Relaxed crystal structures

Cs2NaMnF6 (I4/mmm), relaxed in r2SCAN+U:
{"group": "I4/mmm", "cell": {"a": 6.114, "c": 8.894}, "sites": [["Cs", "4d", 0, 0.5, 0.25], ["Na", "2a", 0, 0, 0], ["Mn", "2b", 0, 0, 0.5], ["F", "4e", 0, 0, 0.26], ["F", "8h", 0.2824, 0.2824, 0]]}

CsMnF4 (P4/mmm), relaxed in r2SCAN+U:
{"group": "P4/mmm", "cell": {"a": 4.008, "c": 6.272}, "sites": [["Cs", "1d", 0.5, 0.5, 0.5], ["Mn", "1a", 0, 0, 0], ["F", "2f", 0, 0.5, 0], ["F", "2g", 0, 0, 0.2894]]}

Na2MnF5 (P4/m), relaxed in r2SCAN+U:
{"group": "P4/m", "cell": {"a": 5.565, "c": 3.986}, "sites": [["Na", "2f", 0, 0.5, 0.5], ["Mn", "1a", 0, 0, 0], ["F", "1b", 0, 0, 0.5], ["F", "4j", 0.3003, 0.1506, 0]]}

CsMnF2 (P4/mmm), relaxed in r2SCAN+U:
{"group": "P4/mmm", "cell": {"a": 4.368, "c": 8.581}, "sites": [["Cs", "1c", 0.5, 0.5, 0], ["Cs", "1d", 0.5, 0.5, 0.5], ["Mn", "2g", 0, 0, 0.1728], ["F", "4i", 0, 0.5, 0.255]]}

Cs3Mn2F6 (I4/mmm), relaxed in r2SCAN+U:
{"group": "I4/mmm", "cell": {"a": 4.301, "c": 23.723}, "sites": [["Cs", "2b", 0, 0, 0.5], ["Cs", "4e", 0, 0, 0.313], ["Mn", "4e", 0, 0, 0.0935], ["F", "8g", 0, 0.5, 0.0942], ["F", "4e", 0, 0, 0.1827]]}

MnF3 (I4/mcm), relaxed in r2SCAN+U:
{"group": "I4/mcm", "cell": {"a": 5.393, "c": 7.674}, "sites": [["Mn", "4c", 0, 0, 0], ["F", "4a", 0, 0, 0.25], ["F", "8h", 0.2792, 0.7792, 0]]}

MnF4 (I4/mmm), relaxed in r2SCAN+U:
{"group": "I4/mmm", "cell": {"a": 3.725, "c": 8.299}, "sites": [["Mn", "2a", 0, 0, 0], ["F", "4c", 0, 0.5, 0], ["F", "4e", 0, 0, 0.2088]]}

Cs2MnF5 (P4/mmm), relaxed in HSE06:
{"group": "P4/mmm", "cell": {"a": 6.473, "c": 4.273}, "sites": [["Cs", "2e", 0, 0.5, 0.5], ["Mn", "1a", 0, 0, 0], ["F", "1b", 0, 0, 0.5], ["F", "4j", 0.2029, 0.2029, 0]]}
